Relaxed surfaces of Ta5Ni21Pt5Te10 (I4)

Miller indices refer to the conventional cell with roughly a = 8.5 Å, c = 19.4 Å. A slab's termination, or an adsorbate's site, needn't be the most stable one. Unless it was free, the lattice is the bulk crystal's, which may come from another functional.

A (121) slab (63 Ni, 15 Pt, 15 Ta and 30 Te atoms), relaxed in r2SCAN with the first 46 atoms held:
123
Lattice="11.4594 0 0 -1.9376 16.5242 0 0 0 26.1424" pbc="T T F"
Te 5.467 3.421 11.127
Te 7.403 6.786 11.139
Te 3.577 0.172 11.206
Te 9.229 10.09 11.154
Te -0.297 13.331 11.193
Ni 10.247 2.888 12.041
Ni 0.705 6.21 12.039
Ni 2.6 9.494 12.024
Ni 4.514 12.818 12.021
Ni 6.4 16.122 12.028
Ta 5.075 10.325 12.329
Ta 6.94 13.563 12.332
Ta 10.81 0.421 12.405
Ta 1.216 3.659 12.408
Ta 3.206 6.957 12.382
Ni 1.768 1.172 12.743
Ni 3.669 4.378 12.717
Ni 5.671 7.849 12.708
Ni 7.502 11.095 12.667
Ni 9.429 14.377 12.712
Pt 6.264 5.195 13.073
Te 6.625 0.579 13.587
Te 8.555 3.874 13.591
Te 10.439 7.197 13.584
Te 0.881 10.496 13.58
Te 2.786 13.804 13.59
Ni 8.987 1.436 13.912
Ni 10.885 4.722 13.892
Ni 1.341 8.04 13.892
Ni 3.226 11.347 13.9
Ni 5.138 14.639 13.914
Ni -0.037 2.223 14.238
Pt 3.801 8.83 14.237
Pt 5.691 12.114 14.249
Pt 7.601 15.423 14.231
Pt 1.89 5.521 14.255
Ni 8.175 12.893 14.49
Ni 2.396 2.977 14.568
Ni 6.255 9.603 14.584
Ni -1.411 16.265 14.585
Ni 4.339 6.31 14.679
Te 2.881 0.541 14.897
Te 4.815 3.782 14.936
Te 6.751 7.147 14.949
Te 8.641 10.397 14.87
Te -0.882 13.762 14.883
Te 5.666 5.553 7.157
Ni -0.046 2.285 8.278
Ni 7.479 15.598 8.304
Ni 1.394 5.914 8.378
Ni 3.231 9.076 8.396
Ni 5.467 12.113 8.446
Ta 2.072 3.587 8.587
Ta 3.719 6.668 8.583
Ta 5.591 9.684 8.674
Ta 7.603 13.177 8.801
Ta -1.63 16.368 8.799
Ni 2.409 1.197 8.861
Ni 4.394 4.224 9.007
Ni 6.175 7.315 9.021
Ni -1.555 13.868 9.044
Pt 0.607 15.19 9.047
Ni 7.796 10.792 9.073
Te 9.395 3.379 9.445
Te 3.551 13.351 9.545
Te 7.464 0.157 9.572
Te -0.443 6.805 9.804
Te 1.489 10.164 9.81
Ni 9.761 1.011 10.054
Ni 0.132 4.347 10.063
Ni 3.91 10.94 10.117
Ni 5.82 14.238 10.107
Ni 1.9 7.7 10.218
Pt 0.674 1.872 10.595
Pt 2.52 5.175 10.577
Pt 4.396 8.422 10.568
Pt 8.259 15.059 10.604
Ni 6.28 11.761 10.655
Ni 3.127 2.655 10.77
Ni 4.965 5.943 10.848
Ni 6.863 9.231 10.79
Ni 8.757 12.504 10.862
Ni -0.76 15.85 11.111
Ni 9.601 3.273 15.725
Ni 5.734 16.473 15.746
Ni 0.023 6.576 15.764
Ni 1.927 9.877 15.761
Ni 3.848 13.201 15.769
Ta 10.19 0.758 16.09
Ta 0.585 4.015 16.094
Ta 2.523 7.38 16.143
Ta 4.423 10.649 16.159
Ta 6.34 13.93 16.153
Ni 1.167 1.547 16.367
Ni 3.096 4.78 16.428
Ni 6.955 11.424 16.406
Ni 8.879 14.757 16.398
Ni 4.99 8.134 16.477
Pt 9.568 12.127 16.827
Te 6.053 0.867 17.433
Ni 2.571 11.663 17.443
Ni 8.352 1.718 17.507
Te 8.014 4.132 17.496
Ni 10.241 5.075 17.464
Ni 0.71 8.404 17.469
Te 0.293 10.795 17.481
Ni 4.548 15.018 17.515
Ni 3.186 9.168 17.78
Pt 10.785 2.539 17.888
Pt 1.268 5.845 17.883
Pt 5.081 12.472 17.933
Pt 7.05 15.752 17.863
Ni 5.797 10.063 18.015
Ni 1.851 3.271 18.126
Ni 3.753 6.641 18.113
Ni 7.512 13.053 18.099
Ni -1.895 16.517 18.09
Te 3.977 4.284 18.704
Te 2.907 13.698 18.743
Te 10.577 7.097 18.773
Te 9.607 14.125 18.765
Te 4.917 8.314 19.405
Te 0.948 1.612 19.705

A (101) slab (84 Ni, 20 Pt, 20 Ta and 40 Te atoms), relaxed in r2SCAN with the first 74 atoms held:
164
Lattice="11.4594 0 0 -5.1116 15.8328 0 0 0 30.5269" pbc="T T F"
Te 4.815 6.314 12.216
Te -3.471 14.23 12.216
Ni -0.037 4.609 12.338
Ni 2.396 5.43 12.272
Ni 3.137 12.526 12.338
Ni 5.569 13.347 12.272
Ni 8.987 3.762 12.423
Ni 0.702 11.679 12.423
Te 6.625 2.853 12.542
Te -1.661 10.769 12.542
Ni 11.366 0.037 13.06
Ta 0.592 7.057 13.11
Ni 3.081 7.954 13.06
Ta 3.766 14.973 13.11
Ni -1.834 6.254 13.188
Ni 1.34 14.17 13.188
Te 2.881 3.439 13.714
Te 6.055 11.356 13.714
Ni 0.527 2.587 13.818
Ni 3.701 10.503 13.818
Pt 9.539 1.677 13.904
Pt 1.253 9.593 13.904
Ni 7.076 0.837 13.995
Ni -1.21 8.753 13.995
Te 7.897 7.864 14.105
Te -0.388 15.781 14.105
Ta -1.273 4.202 14.638
Ni 1.155 5.04 14.572
Ta 1.901 12.118 14.638
Ni 4.328 12.957 14.572
Ni 7.712 3.325 14.762
Ni -0.574 11.242 14.762
Te 1.055 0.521 15.263
Ni 1.827 7.487 15.328
Te 4.229 8.438 15.263
Ni 5.001 15.403 15.328
Ni 8.338 5.846 15.539
Pt -0.657 6.687 15.484
Ni 0.052 13.762 15.539
Pt 2.517 14.603 15.484
Te 5.993 4.944 15.66
Te -2.293 12.861 15.66
Ni -0.677 2.2 16.143
Ni 2.497 10.116 16.143
Ni 5.817 0.439 16.328
Ta 8.318 1.26 16.278
Ni -2.469 8.356 16.328
Ta 0.032 9.176 16.278
Te 2.293 5.467 16.843
Te 5.467 13.383 16.843
Pt 8.912 3.787 17.027
Ni -0.093 4.632 16.967
Pt 0.627 11.703 17.027
Ni 3.081 12.548 16.967
Ni 6.453 2.928 17.095
Ni -1.833 10.844 17.095
Te 4.091 2.04 17.223
Te 7.265 9.956 17.223
Pt 11.376 0.034 17.72
Pt 3.09 7.95 17.72
Ni 0.495 7.062 17.793
Ni 3.669 14.978 17.793
Ni 7.073 5.429 17.901
Ta -1.958 6.282 17.86
Ni -1.213 13.346 17.901
Ta 1.216 14.199 17.86
Te 0.403 2.641 18.45
Te 3.577 10.557 18.45
Pt 7.002 0.88 18.607
Ni 9.45 1.775 18.608
Pt -1.284 8.797 18.607
Ni 1.165 9.692 18.608
Ni 4.537 0.004 18.665
Ni 7.711 7.921 18.665
Te -3.803 11.935 7.336
Te -1.155 15.183 7.505
Te 4.749 4.143 7.641
Te 9.686 3.464 7.664
Pt 2.523 5.57 7.73
Te 1.39 11.33 7.653
Pt 5.576 13.483 7.709
Ni -3.388 14.306 7.836
Ni 0.162 4.871 7.869
Ni 3.187 12.897 7.917
Ni 5.035 6.538 8.081
Ni 2.291 0.88 8.482
Ni 0.696 7.114 8.567
Ta 3.139 7.905 8.599
Ni 5.47 8.845 8.564
Ni 3.831 15.078 8.586
Ta 6.273 15.801 8.565
Ni 6.105 11.308 9.147
Pt 0.511 2.54 9.174
Ni 2.954 3.365 9.162
Pt 3.657 10.5 9.161
Ni 9.535 1.662 9.333
Ni 1.237 9.564 9.347
Te 7.189 0.789 9.371
Te -1.076 8.654 9.351
Ta 1.243 5.065 10.001
Ni 3.72 5.853 10.043
Ta 4.4 13.003 10.008
Ni 6.876 13.811 10.008
Pt -1.93 14.626 10
Ni -1.223 4.213 10.088
Pt 6.403 6.874 10.082
Ni 1.918 12.129 10.094
Te 3.557 1.472 10.615
Te 6.828 9.428 10.575
Ni 1.166 0.517 10.767
Ni 4.343 8.452 10.786
Ni -0.59 6.664 10.872
Pt 1.871 7.566 10.871
Ni 2.568 14.601 10.872
Pt 5.038 15.501 10.872
Te 8.532 5.758 10.96
Te 0.242 13.67 10.995
Ta -0.641 2.195 11.53
Ni 1.773 3.008 11.502
Ta 2.536 10.113 11.529
Ni 4.959 10.926 11.48
Ni 8.308 1.265 11.636
Ni 0.023 9.17 11.631
Te 5.349 7.053 18.73
Te -2.94 14.933 18.767
Ni 10.064 4.231 19.323
Ni 1.794 12.158 19.326
Ta -0.65 11.295 19.443
Ni 5.113 2.489 19.48
Ta 7.613 3.393 19.458
Ni -3.168 10.426 19.482
Ni -0.712 6.65 20.037
Ni 0.029 13.775 20.033
Ni 5.905 5.09 20.133
Ni 8.329 5.868 20.055
Te 1.666 7.612 20.075
Ni 2.464 14.589 20.081
Te 4.793 15.583 20.114
Ni -2.397 12.922 20.166
Ni -1.72 15.379 20.849
Ni 8.159 1.39 20.91
Ni 6.536 7.464 20.855
Ta -2.595 8.291 20.91
Ni -0.092 9.192 20.9
Ta 5.78 0.399 20.985
Te 3.728 4.01 21.102
Te 6.866 11.964 21.114
Ni 8.791 3.863 21.62
Te -0.299 4.562 21.6
Ni 0.526 11.72 21.575
Te 2.91 12.481 21.607
Pt 6.361 3.039 21.71
Pt -1.906 10.909 21.734
Ni 3.962 1.661 21.817
Ni 7.1 9.611 21.798
Ni -3.482 13.984 22.116
Ni 1.169 14.11 22.135
Ni 4.855 5.936 22.181
Ni -1.902 6.323 22.241
Ta 7.218 5.637 22.291
Ta -1.134 13.5 22.268
Te -1.064 8.661 23.224
Te 5.918 7.912 23.339
Te 2.82 -0.001 23.363

A (213) slab (84 Ni, 20 Pt, 20 Ta and 40 Te atoms), relaxed in r2SCAN with the first 60 atoms held:
164
Lattice="11.4594 0 0 3.1739 18.8054 0 0 0 27.9606" pbc="T T F"
Ta 4.462 0.462 11.615
Ni 2.639 2.277 11.719
Te 10.579 12.864 11.742
Ni 8.78 14.71 11.943
Pt 7.002 16.626 11.963
Ni 5.164 18.469 12.043
Te 0.277 1.499 12.205
Ni 8.192 12.156 12.202
Ta 6.327 14.029 12.328
Te 9.341 7.709 12.36
Ni 4.537 15.853 12.38
Ni 7.609 9.602 12.463
Pt 5.738 11.412 12.607
Ni 3.899 13.27 12.72
Ni 6.939 6.871 12.814
Te 13.667 15.1 12.872
Te 7.993 2.519 13.028
Ta 5.144 8.802 12.976
Ni 3.279 10.66 13.026
Ni 6.266 4.332 13.143
Pt 4.454 6.209 13.288
Ni 2.643 8.077 13.362
Ni 5.638 1.787 13.476
Te 12.377 9.904 13.511
Ta 3.839 3.597 13.551
Ni 1.99 5.466 13.688
Te 9.926 16.116 13.76
Ni 8.192 17.958 13.846
Pt 3.191 0.995 13.932
Ni 1.364 2.851 14.028
Te 11.105 4.697 14.172
Ni 7.507 15.336 14.178
Ta 5.704 17.163 14.264
Ni 0.728 0.269 14.364
Te 8.688 10.961 14.377
Ni 6.879 12.79 14.511
Ni 5.074 14.616 14.579
Ni 3.277 16.465 14.669
Pt 8.202 8.286 14.797
Te 13.009 18.311 14.833
Ni 6.276 10.24 14.881
Ta 4.462 12.067 14.904
Te 7.405 5.664 15.031
Ni 2.639 13.881 15.008
Ni 5.606 7.509 15.232
Pt 3.828 9.425 15.252
Ni 1.99 11.269 15.332
Ni 5.018 4.955 15.491
Te 11.736 13.103 15.494
Te 6.167 0.509 15.649
Ta 3.153 6.828 15.618
Ni 12.822 8.652 15.669
Ni 4.435 2.401 15.752
Pt 2.564 4.212 15.896
Ni 12.184 6.069 16.009
Ni 6.939 18.476 16.103
Te 10.493 7.9 16.161
Ta 1.97 1.602 16.265
Ni 11.564 3.459 16.316
Te 7.993 14.124 16.317
Te 11.26 6.132 7.092
Te 7.394 17.313 7.312
Te 11.415 14.568 7.415
Ni 9.196 15.562 7.511
Ta 8.808 13.02 7.817
Te 10.175 1.437 7.899
Ni 6.961 14.74 7.901
Ni 9.891 7.97 8.043
Ni 6.552 12.026 8.082
Ni 10.954 12.213 8.08
Ni 8.326 10.239 8.158
Te 4.72 13.757 8.16
Pt 11.233 3.821 8.382
Ni 9.245 5.675 8.377
Ta 7.587 7.629 8.442
Ni 5.932 9.506 8.391
Ni 8.62 3.135 8.74
Pt 6.851 5.007 8.692
Ni 5.17 6.863 8.754
Te 3.569 8.725 8.764
Ni 8.076 0.71 8.968
Te 10.976 9.919 8.96
Ni 4.493 4.231 9.128
Ta 6.265 2.452 9.171
Ni 10.61 16.648 9.258
Pt 8.856 18.653 9.284
Te 2.176 3.438 9.432
Ni 3.89 1.667 9.518
Ni 10.052 14.21 9.624
Ta 8.294 16.009 9.732
Ni 6.429 17.823 9.722
Ni 9.397 11.627 9.937
Pt 7.556 13.435 10.068
Ni 5.715 15.246 10.119
Ni 8.844 8.938 10.197
Ta 7.044 10.77 10.206
Te 4.066 17.152 10.194
Ni 5.144 12.631 10.394
Te 9.822 4.509 10.545
Ni 8.175 6.366 10.58
Pt 6.342 8.198 10.688
Ni 4.548 10.049 10.727
Ni 7.474 3.716 10.936
Ta 5.669 5.548 10.904
Te 2.802 11.884 10.894
Te 11.893 18.043 10.886
Ni 3.901 7.483 11.047
Ni 6.882 1.145 11.222
Ni 5.053 3.019 11.353
Ni 3.25 4.826 11.356
Te 1.565 6.71 11.531
Pt 11.414 15.472 11.56
Ni 9.48 17.418 11.585
Ni 6.262 15.931 16.435
Pt 4.468 17.817 16.526
Ni 10.917 0.899 16.646
Ni 5.634 13.391 16.782
Ta 3.827 15.214 16.92
Ni 13.417 17.076 16.948
Te 9.226 2.851 16.966
Te 6.767 8.937 17.053
Ni 5.035 10.788 17.143
Pt 3.194 12.599 17.157
Ni 12.805 14.433 17.306
Ni 4.376 8.141 17.457
Te 11.059 16.231 17.514
Ta 2.565 9.984 17.617
Te 5.573 3.728 17.658
Ni 12.191 11.885 17.66
Ni 3.787 5.604 17.761
Ni 1.964 7.428 17.78
Ni 11.592 9.287 17.914
Ni 3.169 2.994 18.092
Pt 5.165 1.059 18.175
Ta 1.343 4.871 18.217
Ni 10.964 6.71 18.262
Te 9.816 11.148 18.257
Te 7.387 17.237 18.389
Ni 2.463 0.27 18.478
Pt 0.703 2.158 18.556
Ni 10.503 4.173 18.603
Ni 4.997 16.531 18.736
Ni 9.688 1.325 18.849
Ta 3.162 18.383 18.752
Te 6.064 12.188 19.058
Ni 4.372 13.991 19.067
Ni 12.244 17.686 19.134
Pt 14.08 15.829 19.157
Ni 3.763 11.38 19.4
Ta 13.439 13.212 19.522
Ni 11.686 14.994 19.546
Te 7.455 0.66 19.644
Te 4.876 6.954 19.668
Ni 3.207 8.756 19.677
Ta 12.324 7.984 19.947
Pt 12.894 10.554 19.868
Ni 11.106 12.34 19.948
Ni 2.583 6.185 19.996
Ni 10.496 9.652 20.142
Te 3.368 1.718 20.282
Ni 1.996 3.778 20.263
Te 9.599 7.274 20.436
Pt 11.689 5.506 20.503
Te 11.944 13.841 21.729

A (301) slab (84 Ni, 20 Pt, 20 Ta and 40 Te atoms), relaxed in r2SCAN with the first 65 atoms held:
164
Lattice="8.529 0 0 -4.2645 29.5417 0 0 0 26.0076" pbc="T T F"
Ni 5.108 1.325 10.905
Ni -0.857 7.625 10.909
Ta 0 19.322 10.905
Te 0.877 3.04 11.159
Pt 3.423 9.379 11.171
Te 5.974 15.755 11.243
Ni 4.264 21.022 11.154
Ni -1.692 27.277 11.199
Ni -0.843 11.102 11.391
Pt 0 22.88 11.425
Ni 1.692 17.39 11.487
Ta 2.506 29.014 11.473
Te 3.388 12.817 11.637
Ni 2.597 1.207 11.72
Pt -2.567 19.145 11.73
Ni 5.119 7.5 11.781
Te 0 25.547 11.814
Ta 0.838 9.247 11.968
Ni 1.79 20.895 12.045
Ni 4.264 27.14 12.046
Ni 5.165 11.026 12.196
Ni -0.855 17.27 12.316
Te -2.601 22.573 12.266
Ni 0 28.883 12.3
Te 6.819 5.742 12.376
Ni 0 1.123 12.56
Ni 2.572 7.38 12.609
Ta 3.427 18.997 12.635
Te 4.264 2.738 12.796
Pt 6.831 9.13 12.878
Te 0.849 15.509 12.931
Ni -0.9 20.767 12.925
Ni 1.692 27.029 12.896
Ni 2.475 10.897 13.076
Ta -2.506 28.772 13.131
Ni 5.122 17.14 13.187
Te -1.663 12.569 13.344
Ni 5.932 0.963 13.389
Pt 0.842 18.896 13.437
Ni 0 7.241 13.453
Te 3.416 25.273 13.501
Ta 4.264 9.064 13.719
Ni 5.108 20.61 13.718
Ni -0.857 26.909 13.722
Ni 0 10.765 13.967
Ni 2.572 17.019 14.013
Te 0.877 22.324 13.972
Pt 3.423 28.663 13.984
Te 1.709 5.497 14.056
Ni 3.421 0.844 14.205
Pt 4.264 12.622 14.238
Ni 5.957 7.133 14.301
Ta -1.759 18.756 14.286
Te 7.652 2.56 14.451
Pt 1.698 8.887 14.544
Ni 2.597 20.491 14.533
Te 4.264 15.289 14.627
Ni -3.41 26.784 14.594
Ta 0.838 28.531 14.781
Ni 6.054 10.637 14.858
Ni 0 16.883 14.859
Ni 0.9 0.768 15.009
Ni 3.41 7.012 15.129
Te 1.663 12.315 15.079
Ni 4.264 18.625 15.113
Te 2.265 2.393 6.88
Te -2.456 17.714 7.343
Ni 6.651 1.556 7.449
Ni 2.609 0.051 7.524
Te 5.056 12.388 7.557
Ta 1.967 19.721 7.728
Te -0.101 27.556 7.702
Ni 0.728 8.584 7.78
Pt 5.096 9.78 7.848
Ni -2.832 21.586 8.092
Ta 0.161 0.324 8.218
Pt 0.048 2.971 8.249
Ni 0.759 11.087 8.175
Ni 3.473 17.882 8.231
Ni 4.267 1.646 8.39
Pt -0.736 19.659 8.366
Ni 6.728 8.021 8.499
Ni 3.416 21.356 8.646
Te 0 6.355 8.742
Ta 2.659 9.694 8.697
Te -0.806 22.873 8.679
Ni -2.523 27.732 8.744
Pt 1.727 29.31 8.939
Ni 6.849 11.381 8.965
Ni 0.933 17.831 8.961
Ta 5.102 19.589 9.149
Te 5.975 3.28 9.154
Ni 4.326 7.819 9.238
Ni 1.975 1.661 9.365
Ni 0.964 21.253 9.359
Te 2.473 15.951 9.487
Ni 3.501 27.642 9.486
Ni -0.068 9.56 9.686
Ni 4.289 11.425 9.757
Te 0.03 12.925 9.771
Ni -1.671 17.639 9.809
Ta -0.812 29.274 9.865
Ni 1.716 7.745 10.018
Te -3.469 25.794 9.981
Ni 7.572 1.494 10.17
Pt 2.595 19.367 10.162
Ta 5.981 9.464 10.292
Ni -1.755 21.151 10.319
Ni 0.832 27.386 10.373
Ni 1.708 11.229 10.524
Te 2.61 22.871 10.497
Te 3.431 5.991 10.643
Ni 4.245 17.468 10.697
Pt -3.418 29.177 10.68
Te -1.753 24.96 15.22
Ni -0.004 20.452 15.348
Ta -0.875 8.768 15.436
Ni 2.647 26.671 15.466
Te 4.23 22.071 15.645
Pt -1.706 28.443 15.622
Ni 3.339 10.478 15.694
Ni 5.975 16.752 15.687
Ni 6.625 0.659 15.828
Ni 0.605 6.805 15.849
Ta 1.771 18.533 15.977
Te 5.082 5.34 16.177
Pt 5.12 8.677 16.195
Ni -2.659 20.264 16.15
Ni -0.07 26.502 16.21
Te 2.547 2.307 16.399
Te -0.837 15.008 16.396
Ni 0.813 10.399 16.475
Ni 3.41 16.599 16.508
Ta 4.298 28.474 16.557
Ni 4.273 0.489 16.793
Pt -0.845 18.53 16.785
Ni 2.58 5.625 16.903
Ni 6.864 6.943 16.933
Te 5.117 11.834 16.969
Ni 3.46 20.141 16.975
Ni -2.591 26.459 17.048
Ta 2.377 8.223 17.074
Pt -0.01 1.605 17.301
Ni 6.954 10.184 17.26
Ni 0.813 16.602 17.326
Ta 5.031 18.256 17.415
Te 1.741 25.311 17.423
Pt 1.602 28.116 17.359
Te -0.901 21.215 17.644
Ni 1.214 20.086 17.731
Ni 2.002 0.248 17.806
Ni 0.008 8.45 17.821
Ni 4.353 7.091 17.86
Ni -1.764 16.624 18.04
Ni 3.71 26.674 17.993
Ni 3.898 9.803 18.096
Ta -0.945 27.923 18.069
Te 0.484 6.03 18.229
Pt 2.666 18.197 18.408
Te 6.286 0.965 18.494
Te 2.605 15.573 18.679
Te 1.478 10.222 18.899
Ni 4.216 29.064 18.873
Te -3.025 27 19.679
